Relaxed crystal structures

Y5GeSe4 (I4/m), relaxed in r2SCAN:
{"group": "I4/m", "cell": {"a": 9.171, "c": 5.784}, "sites": [["Y", "2a", 0, 0, 0], ["Y", "8h", 0.2096, 0.4022, 0], ["Ge", "2b", 0, 0, 0.5], ["Se", "8h", 0.0975, 0.6973, 0]]}

Ag2AsSe3 (Imm2), relaxed in r2SCAN:
{"group": "Imm2", "cell": {"a": 4.623, "b": 12.081, "c": 5.545}, "sites": [["Ag", "4d", 0, 0.3408, 0], ["As", "2a", 0, 0, 0.0177], ["Se", "2b", 0, 0.5, 0.3336], ["Se", "4d", 0, 0.1577, 0.2718]]}

Ag2AsSe3 (P-1), relaxed in r2SCAN:
{"group": "P-1", "cell": {"a": 7.186, "b": 6.512, "c": 7.422, "alpha": 99.06, "beta": 83.6, "gamma": 120.49}, "sites": [["Ag", "2i", 0.4534, 0.2119, 0.8037], ["Ag", "2i", 0.2815, 0.7066, 0.5718], ["As", "2i", 0.7965, 0.8656, 0.6488], ["Se", "2i", 0.0428, 0.8898, 0.8694], ["Se", "2i", 0.8387, 0.2612, 0.7227], ["Se", "2i", 0.4643, 0.6344, 0.8077]]}

Y4AsS3 (I4/mmm), relaxed in r2SCAN:
{"group": "I4/mmm", "cell": {"a": 5.608, "c": 11.207}, "sites": [["Y", "4c", 0, 0.5, 0], ["Y", "4e", 0, 0, 0.2508], ["As", "2a", 0, 0, 0], ["S", "2b", 0, 0, 0.5], ["S", "4d", 0, 0.5, 0.25]]}

Y4AsS3 (R-3m), relaxed in r2SCAN:
{"group": "R-3m", "cell": {"a": 3.975, "c": 38.575}, "sites": [["Y", "6c", 0, 0, 0.1271], ["Y", "6c", 0, 0, 0.3763], ["As", "3a", 0, 0, 0], ["S", "6c", 0, 0, 0.2479], ["S", "3b", 0, 0, 0.5]]}
